Relaxed structures from a DFT study of these cases:
- a single W adatom on monolayer MoS2
- a 2-atom W cluster on monolayer MoS2
- a 3-atom W cluster on monolayer MoS2
- a 4-atom W cluster on monolayer MoS2
- a 5-atom W cluster on monolayer MoS2
- a 6-atom W cluster on monolayer MoS2

They can include metastable forms and reference structures, such as a clean host or a free molecule. Learned potentials proposed many of the starting structures, and made any amorphous part.

A slab (Mo16S32W5, net moment 2 μB), relaxed in r2SCAN+rVV10:
53
Lattice="12.6896 0 0 6.3448 10.9895 0 0 0 21.6" pbc="T T F"
S 1.582 0.914 1.999
S 4.752 0.92 1.987
S 7.937 0.922 1.991
S 11.1 0.915 1.995
S 3.173 3.655 1.987
S 6.348 3.665 1.997
S 9.518 3.665 1.994
S 12.694 3.657 1.986
S 4.767 6.412 1.991
S 7.933 6.411 1.994
S 11.112 6.416 2.01
S 14.289 6.414 2
S 6.343 9.155 1.996
S 9.514 9.164 1.986
S 12.7 9.168 2
S 15.866 9.16 2.004
Mo 6.342 0.025 3.547
Mo 4.757 2.747 3.549
Mo 11.103 2.748 3.548
Mo 3.193 5.48 3.548
Mo 9.508 5.49 3.548
Mo 12.705 5.489 3.541
Mo 7.931 8.241 3.548
Mo 14.272 8.24 3.506
Mo 11.106 8.258 3.541
Mo 3.172 0 3.551
Mo 9.508 0.017 3.554
Mo 1.586 2.747 3.551
Mo 7.933 2.75 3.554
Mo 6.348 5.495 3.554
Mo 4.769 8.225 3.554
Mo 19.029 10.986 3.553
S 1.584 0.914 5.103
S 4.754 0.926 5.109
S 7.926 0.926 5.115
S 11.104 0.923 5.106
S 3.179 3.654 5.109
S 6.347 3.665 5.103
S 9.519 3.666 5.109
S 12.688 3.661 5.101
S 4.765 6.401 5.115
S 7.934 6.411 5.109
S 6.351 9.155 5.106
S 9.515 9.157 5.101
S 15.875 9.166 5.12
S 14.291 6.249 5.217
S 11.133 6.428 5.152
S 12.557 9.252 5.217
W 14.22 8.21 6.581
W 11.813 6.82 7.441
W 13.962 5.952 7.761
W 12.135 9.115 7.76
W 13.88 8.014 8.976

A slab (Mo16S32W5), relaxed in r2SCAN+rVV10:
53
Lattice="12.6896 0 0 6.3448 10.9895 0 0 0 21.6" pbc="T T F"
S 7.897 6.397 1.942
S 1.576 0.937 2.01
S 4.776 0.896 1.989
S 7.936 0.891 1.997
S 11.126 0.925 2.02
S 3.167 3.639 1.98
S 6.348 3.631 1.964
S 9.527 3.612 1.973
S 12.688 3.688 2.038
S 4.743 6.407 1.952
S 11.089 6.404 1.997
S 14.265 6.399 1.994
S 6.355 9.174 2.01
S 9.492 9.17 2.027
S 12.705 9.157 2.003
S 15.878 9.168 1.975
Mo 4.767 2.736 3.535
Mo 7.932 2.728 3.54
Mo 3.182 5.469 3.519
Mo 6.318 5.481 3.505
Mo 9.454 5.465 3.499
Mo 4.753 8.222 3.529
Mo 7.918 8.186 3.515
Mo 11.087 8.247 3.542
Mo 14.316 8.232 3.538
Mo 0.027 0.017 3.577
Mo 3.17 0.047 3.564
Mo 1.602 2.763 3.567
Mo 11.099 2.756 3.579
Mo 12.68 5.536 3.556
Mo 12.696 10.987 3.563
Mo 15.876 10.984 3.557
S 1.592 0.943 5.138
S 4.777 0.94 5.116
S 7.939 0.911 5.111
S 11.108 0.916 5.121
S 3.2 3.665 5.103
S 6.343 3.658 5.079
S 9.494 3.659 5.099
S 7.894 6.328 5.133
S 4.759 6.392 5.081
S 10.892 6.468 5.129
S 6.343 9.123 5.14
S 12.725 9.108 5.117
S 15.888 9.154 5.103
S 12.693 3.705 5.166
S 14.354 6.436 5.158
S 9.618 9.342 5.308
W 8.105 8.176 6.49
W 12.524 5.902 6.637
W 10.09 6.668 7.322
W 12.515 8.147 7.337
W 10.276 9.005 7.583

A slab (Mo16S32W5), relaxed in r2SCAN+rVV10:
53
Lattice="12.6896 0 0 6.3448 10.9895 0 0 0 21.6" pbc="T T F"
S 11.078 6.441 1.947
S 1.593 0.914 2.036
S 4.759 0.91 2.041
S 7.904 0.902 1.992
S 11.127 0.9 1.986
S 3.174 3.634 2.004
S 6.322 3.626 1.971
S 12.702 3.615 1.954
S 9.507 3.654 1.962
S 4.754 6.42 1.977
S 7.939 6.442 1.955
S 14.272 6.408 1.965
S 15.861 9.144 2.033
S 6.356 9.185 2.018
S 9.521 9.176 2.023
S 12.677 9.172 2.011
Mo 9.522 0.047 3.546
Mo 7.921 2.742 3.531
Mo 11.103 2.742 3.523
Mo 12.638 5.45 3.48
Mo 3.172 5.476 3.485
Mo 6.379 5.473 3.494
Mo 9.51 5.5 3.51
Mo 4.789 8.24 3.534
Mo 14.24 8.225 3.51
Mo 3.173 0.003 3.595
Mo 12.685 0.015 3.589
Mo 4.761 2.753 3.585
Mo 14.268 2.759 3.576
Mo 7.937 8.239 3.564
Mo 11.108 8.234 3.562
Mo 12.7 10.987 3.592
S 1.583 0.933 5.141
S 4.767 0.921 5.144
S 7.94 0.946 5.118
S 11.097 0.959 5.115
S 6.371 3.679 5.099
S 9.512 3.671 5.066
S 12.655 3.665 5.09
S 14.154 6.292 5.102
S 4.853 6.37 5.086
S 7.94 6.386 5.084
S 11.09 6.375 5.076
S 9.525 9.141 5.126
S 3.173 3.7 5.201
S 12.703 9.129 5.185
S 6.367 9.153 5.197
S 15.919 9.357 5.279
W 14.513 8.048 6.485
W 15.922 5.808 6.672
W 4.673 8.092 6.657
W 4.556 6.33 8.554
W 15.79 8.132 8.594

A slab (Mo16S32W5), relaxed in r2SCAN+rVV10:
53
Lattice="12.6896 0 0 6.3448 10.9895 0 0 0 21.6" pbc="T T F"
S 4.76 0.915 1.926
S 7.968 0.903 1.933
S 3.162 3.618 1.939
S 9.555 3.573 1.897
S 6.355 3.662 1.945
S 4.795 6.412 1.943
S 7.898 6.422 1.91
S 11.077 6.393 1.89
S 9.425 9.225 1.854
S 12.785 9.16 1.85
S 15.922 9.168 1.943
S 11.132 0.903 1.976
S 1.569 0.955 1.985
S 12.678 3.714 2.039
S 14.242 6.373 1.975
S 6.338 9.162 1.982
Mo 11.067 8.316 3.292
Mo 9.473 5.446 3.399
Mo 3.177 0.009 3.492
Mo 4.767 2.734 3.499
Mo 7.948 2.725 3.488
Mo 11.096 2.728 3.534
Mo 3.226 5.448 3.455
Mo 6.368 5.489 3.509
Mo 4.763 8.226 3.535
Mo 7.946 8.238 3.493
Mo 14.345 8.246 3.457
Mo 6.356 10.987 3.547
Mo 12.715 10.986 3.458
Mo 15.874 10.985 3.522
Mo 14.287 2.772 3.558
Mo 12.577 5.577 3.571
S 4.789 0.897 5.038
S 6.364 3.643 5.046
S 9.521 3.674 5.037
S 14.395 6.398 5.016
S 9.582 9.097 5.04
S 12.655 9.077 4.952
S 1.613 0.914 5.086
S 7.917 0.9 5.06
S 11.107 0.901 5.094
S 3.207 3.669 5.076
S 12.644 3.718 5.143
S 4.766 6.376 5.072
S 8.028 6.412 5.111
S 6.37 9.134 5.08
S 15.829 9.165 5.14
W 10.488 6.841 5.381
W 12.449 5.767 6.546
W 12.425 8.217 7.08
W 14.707 6.641 7.296
W 14.73 8.899 7.372
S 10.672 6.642 7.872

A slab (Mo16S32W5), relaxed in PBEsol:
53
Lattice="12.5632 0 0 6.2816 10.8801 0 0 0 21.3849" pbc="T T F"
S 6.285 3.594 1.936
S 9.431 3.58 1.942
S 4.697 6.34 1.913
S 7.82 6.342 1.912
S 10.99 6.331 1.949
S 12.589 9.08 1.943
S 15.717 9.087 1.926
S 1.564 0.925 1.977
S 4.73 0.885 1.957
S 7.851 0.891 1.965
S 11.013 0.925 1.984
S 3.137 3.596 1.95
S 12.568 3.645 2.005
S 14.119 6.331 1.956
S 6.281 9.087 1.963
S 9.387 9.075 1.98
Mo 0.025 0.011 3.54
Mo 3.145 0.031 3.529
Mo 1.587 2.731 3.542
Mo 4.72 2.704 3.51
Mo 7.853 2.707 3.515
Mo 3.151 5.413 3.484
Mo 6.258 5.428 3.476
Mo 9.37 5.42 3.469
Mo 12.553 5.465 3.53
Mo 7.817 8.123 3.483
Mo 17.261 8.146 3.486
Mo 10.995 8.17 3.482
Mo 14.169 8.16 3.49
Mo 12.568 10.873 3.533
Mo 15.714 10.877 3.52
Mo 10.991 2.738 3.551
S 4.712 6.337 5.047
S 1.582 0.914 5.11
S 4.725 0.916 5.093
S 7.861 0.902 5.083
S 10.995 0.908 5.086
S 3.169 3.63 5.079
S 6.278 3.624 5.057
S 9.403 3.638 5.078
S 7.815 6.267 5.11
S 10.808 6.431 5.062
S 14.215 6.378 5.115
S 6.251 9.042 5.109
S 12.601 8.999 5.082
S 15.722 9.064 5.065
S 12.57 3.659 5.155
S 9.519 9.193 5.23
W 7.975 8.111 6.441
W 12.409 5.818 6.566
W 9.969 6.632 7.221
W 12.434 8.053 7.3
W 10.212 8.936 7.492

A slab (Mo16S32W5), relaxed in rev-vdW-DF2:
53
Lattice="12.6803 0 0 6.3402 10.9815 0 0 0 21.5842" pbc="T T F"
S 4.742 6.401 1.932
S 7.897 6.397 1.935
S 1.579 0.934 1.999
S 4.773 0.893 1.979
S 7.926 0.899 1.988
S 11.115 0.933 2.007
S 3.166 3.629 1.968
S 6.344 3.627 1.955
S 9.517 3.619 1.967
S 12.683 3.681 2.026
S 11.089 6.393 1.98
S 14.25 6.393 1.978
S 6.34 9.17 1.986
S 9.479 9.158 2.011
S 12.703 9.161 1.971
S 15.864 9.169 1.951
Mo 4.764 2.729 3.539
Mo 7.926 2.732 3.545
Mo 3.182 5.463 3.51
Mo 6.315 5.476 3.504
Mo 9.456 5.472 3.508
Mo 7.889 8.195 3.515
Mo 11.098 8.244 3.526
Mo 14.302 8.236 3.525
Mo 17.423 8.222 3.518
Mo 0.026 0.012 3.571
Mo 3.174 0.036 3.564
Mo 1.6 2.758 3.572
Mo 11.094 2.763 3.581
Mo 12.671 5.517 3.563
Mo 12.686 10.976 3.564
Mo 15.861 10.979 3.553
S 4.772 0.929 5.134
S 7.934 0.911 5.125
S 11.1 0.917 5.129
S 3.198 3.665 5.116
S 6.336 3.657 5.097
S 9.49 3.666 5.118
S 4.754 6.392 5.085
S 10.911 6.487 5.122
S 12.723 9.088 5.126
S 15.872 9.15 5.109
S 1.594 0.929 5.151
S 12.686 3.694 5.192
S 7.881 6.327 5.153
S 14.35 6.433 5.153
S 6.312 9.125 5.152
S 9.603 9.282 5.281
W 8.057 8.18 6.505
W 12.533 5.913 6.654
W 10.07 6.72 7.311
W 12.557 8.144 7.388
W 10.306 9.029 7.562

A slab (Mo16S32W5), relaxed in PBEsol:
53
Lattice="12.5632 0 0 6.2816 10.8801 0 0 0 21.3849" pbc="T T F"
S 11.019 0.891 1.945
S 6.257 3.586 1.932
S 9.412 3.617 1.925
S 12.577 3.575 1.913
S 4.705 6.361 1.945
S 7.86 6.381 1.916
S 10.966 6.38 1.906
S 14.132 6.35 1.93
S 1.578 0.905 1.999
S 4.712 0.9 2.004
S 7.823 0.892 1.952
S 3.144 3.597 1.966
S 15.705 9.05 1.996
S 6.29 9.094 1.98
S 9.427 9.085 1.985
S 12.555 9.08 1.972
Mo 12.513 5.396 3.44
Mo 9.427 0.044 3.507
Mo 7.842 2.714 3.496
Mo 10.993 2.714 3.487
Mo 14.127 2.733 3.541
Mo 3.137 5.42 3.456
Mo 6.314 5.418 3.458
Mo 9.415 5.446 3.473
Mo 14.1 8.146 3.485
Mo 4.742 8.162 3.51
Mo 7.856 8.158 3.528
Mo 11 8.153 3.527
Mo 3.142 0.003 3.562
Mo 12.558 0.014 3.554
Mo 4.713 2.725 3.551
Mo 12.574 10.875 3.558
S 9.419 3.636 5.032
S 4.808 6.301 5.049
S 10.983 6.31 5.043
S 1.566 0.926 5.109
S 4.72 0.912 5.113
S 7.863 0.934 5.085
S 10.984 0.948 5.083
S 6.308 3.643 5.067
S 12.528 3.632 5.057
S 14.014 6.227 5.054
S 7.858 6.321 5.051
S 9.43 9.049 5.094
S 3.14 3.657 5.171
S 12.567 9.042 5.158
S 6.313 9.067 5.166
S 15.755 9.266 5.231
W 14.354 7.97 6.454
W 15.76 5.729 6.635
W 4.636 8.017 6.609
W 4.514 6.269 8.521
W 15.626 8.073 8.56

A slab (Mo16S32W5), relaxed in rev-vdW-DF2:
53
Lattice="12.6803 0 0 6.3402 10.9815 0 0 0 21.5842" pbc="T T F"
S 12.694 3.611 1.937
S 9.5 3.652 1.948
S 7.932 6.438 1.94
S 11.069 6.437 1.931
S 14.26 6.409 1.95
S 1.593 0.913 2.023
S 4.756 0.907 2.028
S 7.897 0.902 1.975
S 11.12 0.9 1.968
S 3.172 3.63 1.988
S 6.317 3.623 1.955
S 4.751 6.418 1.964
S 15.85 9.138 2.018
S 6.349 9.178 2.003
S 9.515 9.169 2.01
S 12.672 9.164 1.998
Mo 9.515 0.049 3.539
Mo 7.915 2.74 3.528
Mo 11.096 2.741 3.519
Mo 12.63 5.446 3.474
Mo 3.165 5.472 3.482
Mo 6.374 5.469 3.491
Mo 9.502 5.497 3.507
Mo 4.785 8.236 3.537
Mo 14.233 8.22 3.518
Mo 3.171 0.002 3.595
Mo 12.674 0.014 3.587
Mo 4.757 2.75 3.582
Mo 14.258 2.758 3.574
Mo 7.929 8.232 3.562
Mo 11.102 8.228 3.56
Mo 12.692 10.978 3.591
S 7.936 0.946 5.128
S 11.088 0.959 5.125
S 6.366 3.676 5.109
S 9.506 3.669 5.075
S 12.645 3.664 5.101
S 14.15 6.29 5.097
S 4.844 6.361 5.091
S 7.933 6.381 5.095
S 11.084 6.369 5.086
S 9.518 9.133 5.138
S 1.581 0.933 5.152
S 4.764 0.921 5.156
S 3.171 3.692 5.214
S 12.687 9.125 5.202
S 6.37 9.151 5.211
S 15.903 9.346 5.273
W 14.499 8.042 6.517
W 15.91 5.793 6.705
W 4.679 8.09 6.673
W 4.564 6.345 8.588
W 15.778 8.169 8.627

A slab (Mo16S32W6), relaxed in r2SCAN+rVV10:
54
Lattice="12.6896 0 0 6.3448 10.9895 0 0 0 21.6" pbc="T T F"
S 1.598 0.922 2.015
S 4.758 0.924 2.017
S 7.918 0.921 2.011
S 11.104 0.9 2.024
S 3.179 3.659 2.017
S 6.341 3.661 2.019
S 9.487 3.658 1.961
S 12.722 3.656 1.961
S 4.756 6.397 2.011
S 7.912 6.387 1.961
S 11.103 6.41 1.953
S 14.296 6.385 1.962
S 6.331 9.166 2.024
S 9.527 9.19 1.961
S 12.678 9.189 1.962
S 15.875 9.166 2.02
Mo 0.02 0.012 3.538
Mo 9.492 0.014 3.534
Mo 11.103 2.804 3.516
Mo 9.512 5.492 3.514
Mo 12.693 5.491 3.513
Mo 4.758 8.214 3.534
Mo 7.98 8.214 3.516
Mo 11.101 8.247 3.513
Mo 14.227 8.214 3.514
Mo 4.76 2.748 3.577
Mo 7.944 2.751 3.563
Mo 14.265 2.755 3.566
Mo 6.354 5.505 3.563
Mo 15.851 5.498 3.566
Mo 9.519 10.977 3.566
Mo 12.687 10.978 3.566
S 4.759 0.907 5.119
S 3.165 3.667 5.119
S 6.357 3.67 5.115
S 9.524 3.7 5.091
S 12.682 3.697 5.093
S 7.966 6.399 5.091
S 11.103 6.41 5.057
S 14.242 6.4 5.089
S 9.542 9.134 5.093
S 12.664 9.134 5.089
S 1.582 0.913 5.169
S 7.934 0.913 5.175
S 11.105 1.134 5.217
S 4.758 6.415 5.175
S 6.534 9.05 5.216
S 15.676 9.051 5.209
W 17.448 8.461 6.549
W 16.051 10.88 6.549
W 18.845 10.88 6.553
W 11.104 0.477 8.642
W 5.965 9.378 8.642
W 16.242 9.378 8.639

A slab (Mo16S32W6), relaxed in r2SCAN+rVV10:
54
Lattice="12.6896 0 0 6.3448 10.9895 0 0 0 21.6" pbc="T T F"
S 1.621 0.926 1.974
S 4.771 0.92 2.012
S 7.934 0.92 2.016
S 11.124 0.912 1.958
S 3.176 3.663 2.014
S 6.328 3.671 2.006
S 9.487 3.686 1.961
S 12.69 3.665 2.01
S 4.753 6.393 2.007
S 7.924 6.415 1.999
S 11.111 6.423 1.992
S 14.271 6.401 2.006
S 6.346 9.131 1.992
S 15.853 9.138 1.985
S 9.518 9.155 1.997
S 12.682 9.162 1.997
Mo 7.924 2.778 3.55
Mo 11.056 2.76 3.505
Mo 9.526 5.51 3.535
Mo 14.254 8.239 3.549
Mo 17.435 8.231 3.548
Mo 6.386 10.987 3.502
Mo 15.893 10.97 3.524
Mo 1.598 2.735 3.557
Mo 4.759 2.748 3.576
Mo 6.345 5.495 3.569
Mo 12.676 5.505 3.56
Mo 15.856 5.492 3.574
Mo 7.938 8.241 3.553
Mo 11.101 8.247 3.559
Mo 9.526 10.986 3.555
Mo 12.687 10.974 3.565
S 11.165 0.923 5.027
S 1.592 0.903 5.102
S 4.759 0.906 5.124
S 3.164 3.659 5.132
S 6.347 3.669 5.132
S 9.509 3.68 5.124
S 4.758 6.411 5.123
S 7.944 6.412 5.114
S 11.095 6.42 5.118
S 14.263 6.411 5.124
S 15.86 9.14 5.116
S 9.517 9.159 5.119
S 12.683 9.154 5.126
S 7.963 0.911 5.155
S 12.648 3.646 5.158
S 6.32 9.191 5.158
W 8.76 0.917 7.422
W 11.198 0.933 7.394
W 11.957 3.273 7.442
W 5.61 9.599 7.449
W 9.698 3.231 7.464
W 16.041 9.614 7.47

A slab (Mo16S32W6, net moment 2 μB), relaxed in r2SCAN+rVV10:
54
Lattice="12.6896 0 0 6.3448 10.9895 0 0 0 21.6" pbc="T T F"
S 12.69 3.663 1.949
S 1.591 0.885 1.989
S 4.767 0.911 1.99
S 7.923 0.911 1.991
S 11.098 0.884 1.988
S 3.202 3.675 1.989
S 6.345 3.666 2
S 9.487 3.675 1.988
S 4.763 6.413 2.016
S 7.927 6.413 2.016
S 11.079 6.43 1.989
S 14.301 6.431 1.989
S 6.345 9.153 2.016
S 9.515 9.157 2
S 12.69 9.167 1.99
S 15.864 9.156 2
Mo 1.615 2.732 3.498
Mo 11.075 2.731 3.498
Mo 12.69 5.527 3.498
Mo 3.192 0 3.551
Mo 6.345 0 3.558
Mo 9.498 -0.001 3.552
Mo 12.69 0.006 3.565
Mo 4.769 2.73 3.551
Mo 7.92 2.731 3.552
Mo 6.345 5.489 3.57
Mo 9.522 5.492 3.565
Mo 15.857 5.492 3.566
Mo 7.937 8.245 3.57
Mo 17.443 8.245 3.57
Mo 11.113 8.259 3.551
Mo 14.266 8.259 3.551
S 12.689 3.663 4.967
S 4.765 0.912 5.12
S 7.925 0.912 5.119
S 6.344 3.647 5.119
S 4.759 6.411 5.12
S 7.931 6.411 5.12
S 6.345 9.157 5.12
S 9.532 9.166 5.119
S 12.69 9.165 5.12
S 15.848 9.165 5.119
S 1.597 0.91 5.159
S 11.093 0.91 5.157
S 3.183 3.657 5.159
S 9.506 3.657 5.158
S 11.104 6.422 5.159
S 14.276 6.423 5.159
W 11.345 2.887 6.679
W 14.033 2.89 6.681
W 12.692 5.213 6.681
W 12.684 2.262 8.772
W 11.474 4.358 8.772
W 13.893 4.357 8.775

A slab (Mo16S32W6), relaxed in r2SCAN+rVV10:
54
Lattice="12.6896 0 0 6.3448 10.9895 0 0 0 21.6" pbc="T T F"
S 4.757 6.364 1.833
S 4.74 0.895 1.902
S 3.15 3.606 1.896
S 6.357 3.598 1.901
S 7.938 6.327 1.894
S 11.072 6.355 1.915
S 14.211 6.395 1.867
S 6.343 9.137 1.94
S 9.478 9.067 1.886
S 12.635 9.143 1.922
S 15.806 9.155 1.894
S 1.526 0.886 2.008
S 7.891 0.861 1.952
S 11.115 0.86 2.035
S 9.537 3.567 1.965
S 12.653 3.593 1.977
Mo 6.329 5.44 3.435
Mo 15.839 5.498 3.382
Mo 17.383 8.171 3.402
Mo 9.502 10.917 3.419
Mo 1.589 2.73 3.511
Mo 4.758 2.72 3.458
Mo 7.913 2.69 3.502
Mo 9.507 5.424 3.485
Mo 12.671 5.48 3.469
Mo 7.93 8.142 3.46
Mo 11.063 8.187 3.466
Mo 14.231 8.213 3.452
Mo 15.803 10.941 3.51
Mo 12.626 10.957 3.504
Mo 11.098 2.684 3.562
Mo 6.357 10.919 3.591
S 6.328 3.635 5.021
S 3.221 3.734 4.965
S 7.908 6.324 5.017
S 4.721 6.359 4.965
S 11.078 6.376 5.035
S 14.275 6.386 4.991
S 6.276 8.926 4.979
S 9.452 9.137 5.044
S 12.643 9.109 5.025
S 15.825 9.082 5.01
S 4.616 0.917 5.051
S 7.867 0.867 5.07
S 9.485 3.614 5.077
S 12.725 3.688 5.088
S 11.064 0.839 5.157
W 1.903 0.771 5.69
W 14.412 3.066 6.737
W 6.446 10.438 6.775
W 12.241 1.873 7.151
W 8.587 10.075 7.527
W 1.42 1.279 8.499
S 2.847 3.157 8.766

A slab (Mo16S32W6), relaxed in PBEsol:
54
Lattice="12.5632 0 0 6.2816 10.8801 0 0 0 21.3849" pbc="T T F"
S 1.605 0.921 1.936
S 11.009 0.902 1.917
S 9.391 3.644 1.926
S 11.001 6.363 1.948
S 15.696 9.047 1.946
S 4.724 0.911 1.975
S 7.856 0.911 1.979
S 3.145 3.625 1.979
S 6.269 3.631 1.973
S 12.564 3.629 1.966
S 4.708 6.327 1.969
S 14.13 6.337 1.965
S 7.843 6.352 1.96
S 6.281 9.04 1.952
S 9.419 9.064 1.959
S 12.554 9.073 1.957
Mo 0.036 -0.001 3.466
Mo 1.575 2.709 3.525
Mo 4.713 2.719 3.542
Mo 7.849 2.743 3.525
Mo 10.954 2.731 3.471
Mo 6.284 5.438 3.535
Mo 12.545 5.45 3.52
Mo 15.698 5.438 3.538
Mo 9.435 5.457 3.492
Mo 17.261 8.15 3.513
Mo 7.856 8.161 3.52
Mo 10.989 8.166 3.522
Mo 14.111 8.159 3.509
Mo 9.429 10.877 3.52
Mo 12.563 10.865 3.529
Mo 15.734 10.862 3.49
S 11.052 0.913 4.993
S 1.57 0.894 5.073
S 4.712 0.895 5.093
S 7.895 0.902 5.128
S 3.132 3.623 5.098
S 6.286 3.632 5.104
S 9.424 3.645 5.092
S 12.516 3.611 5.125
S 4.711 6.348 5.091
S 7.872 6.345 5.08
S 14.118 6.348 5.086
S 10.982 6.356 5.085
S 15.704 9.048 5.086
S 6.253 9.104 5.122
S 9.421 9.069 5.087
S 12.557 9.062 5.094
W 8.679 0.92 7.381
W 11.11 0.935 7.367
W 9.615 3.227 7.419
W 11.864 3.269 7.403
W 5.578 9.494 7.4
W 15.889 9.518 7.421

A slab (Mo16S32W6), relaxed in rev-vdW-DF2:
54
Lattice="12.6803 0 0 6.3402 10.9815 0 0 0 21.5842" pbc="T T F"
S 11.111 0.911 1.941
S 9.482 3.682 1.949
S 1.621 0.926 1.958
S 4.767 0.921 1.999
S 7.932 0.916 2.002
S 3.177 3.66 2.003
S 6.325 3.666 1.997
S 12.677 3.663 1.989
S 4.752 6.386 1.994
S 7.917 6.408 1.983
S 11.101 6.421 1.972
S 14.263 6.395 1.99
S 6.339 9.125 1.975
S 15.842 9.133 1.968
S 9.508 9.151 1.98
S 12.671 9.156 1.978
Mo 11.054 2.759 3.506
Mo 9.523 5.509 3.528
Mo 7.931 8.236 3.549
Mo 14.242 8.234 3.541
Mo 17.421 8.226 3.547
Mo 6.379 10.979 3.498
Mo 15.881 10.962 3.525
Mo 1.591 2.733 3.554
Mo 4.758 2.744 3.578
Mo 7.921 2.769 3.555
Mo 6.343 5.489 3.569
Mo 12.661 5.502 3.552
Mo 15.844 5.488 3.573
Mo 11.091 8.243 3.554
Mo 9.517 10.978 3.553
Mo 12.679 10.965 3.559
S 11.156 0.922 5.027
S 1.588 0.905 5.113
S 4.759 0.901 5.136
S 3.158 3.655 5.142
S 6.346 3.665 5.147
S 9.506 3.677 5.136
S 4.755 6.406 5.135
S 7.943 6.408 5.124
S 11.088 6.419 5.127
S 14.248 6.408 5.13
S 12.672 9.146 5.135
S 15.849 9.13 5.129
S 9.508 9.152 5.129
S 7.967 0.913 5.171
S 12.636 3.646 5.17
S 6.312 9.187 5.165
W 8.771 0.926 7.448
W 11.212 0.94 7.42
W 9.711 3.252 7.49
W 11.974 3.286 7.48
W 5.63 9.589 7.479
W 16.045 9.606 7.493

A slab (Mo16S32W6, net moment 2 μB), relaxed in PBEsol:
54
Lattice="12.5632 0 0 6.2816 10.8801 0 0 0 21.3849" pbc="T T F"
S 12.563 3.627 1.926
S 1.572 0.876 1.951
S 4.719 0.903 1.951
S 7.845 0.902 1.951
S 10.991 0.875 1.95
S 3.169 3.64 1.951
S 6.281 3.629 1.959
S 9.394 3.641 1.95
S 4.713 6.348 1.977
S 7.851 6.348 1.977
S 10.967 6.364 1.951
S 14.16 6.364 1.951
S 6.282 9.065 1.977
S 9.42 9.066 1.959
S 12.563 9.075 1.951
S 15.706 9.065 1.959
Mo 3.158 -0.001 3.514
Mo 6.281 0 3.521
Mo 9.405 -0.001 3.515
Mo 12.563 0.007 3.534
Mo 1.604 2.701 3.47
Mo 4.72 2.706 3.515
Mo 7.843 2.706 3.515
Mo 10.959 2.7 3.469
Mo 6.282 5.433 3.531
Mo 9.428 5.437 3.534
Mo 15.698 5.437 3.534
Mo 12.563 5.479 3.47
Mo 7.858 8.164 3.532
Mo 11.001 8.175 3.514
Mo 14.126 8.175 3.515
Mo 17.268 8.164 3.531
S 12.563 3.627 4.928
S 1.584 0.895 5.128
S 4.716 0.904 5.085
S 7.847 0.904 5.085
S 10.979 0.894 5.127
S 3.158 3.621 5.129
S 6.281 3.609 5.084
S 9.405 3.621 5.127
S 4.716 6.349 5.085
S 7.848 6.349 5.085
S 10.989 6.364 5.128
S 14.138 6.364 5.129
S 6.282 9.062 5.085
S 9.438 9.076 5.084
S 12.563 9.072 5.085
S 15.689 9.075 5.084
W 11.221 2.852 6.638
W 13.905 2.853 6.638
W 12.565 5.175 6.638
W 12.56 2.229 8.735
W 11.351 4.322 8.735
W 13.767 4.321 8.737

A slab (Mo16S32W6, net moment 2 μB), relaxed in rev-vdW-DF2:
54
Lattice="12.6803 0 0 6.3402 10.9815 0 0 0 21.5842" pbc="T T F"
S 12.68 3.66 1.945
S 1.587 0.884 1.974
S 4.764 0.91 1.974
S 7.917 0.91 1.974
S 11.093 0.883 1.974
S 3.199 3.675 1.974
S 6.34 3.662 1.983
S 9.482 3.675 1.974
S 4.756 6.406 2.001
S 7.925 6.407 2.002
S 11.069 6.423 1.974
S 14.292 6.424 1.974
S 6.34 9.15 2.002
S 9.508 9.15 1.983
S 12.681 9.161 1.974
S 15.852 9.15 1.983
Mo 3.189 -0.001 3.546
Mo 9.492 -0.001 3.547
Mo 1.619 2.726 3.5
Mo 4.765 2.729 3.547
Mo 7.915 2.73 3.547
Mo 11.061 2.726 3.5
Mo 12.68 5.529 3.5
Mo 11.104 8.253 3.546
Mo 14.256 8.253 3.547
Mo 6.34 0 3.555
Mo 12.68 0.007 3.567
Mo 6.34 5.483 3.564
Mo 9.516 5.487 3.567
Mo 15.844 5.487 3.567
Mo 7.932 8.24 3.564
Mo 17.429 8.24 3.564
S 12.68 3.66 4.97
S 4.76 0.912 5.128
S 7.92 0.912 5.128
S 6.34 3.643 5.127
S 4.76 6.409 5.129
S 7.921 6.408 5.129
S 6.34 9.146 5.129
S 9.526 9.16 5.127
S 12.68 9.157 5.128
S 15.836 9.16 5.127
S 1.598 0.904 5.17
S 11.082 0.904 5.17
S 3.186 3.655 5.171
S 9.494 3.655 5.17
S 11.093 6.423 5.17
S 14.269 6.423 5.171
W 11.332 2.882 6.703
W 14.028 2.884 6.703
W 12.682 5.216 6.703
W 12.677 2.253 8.81
W 11.46 4.361 8.81
W 13.892 4.36 8.812
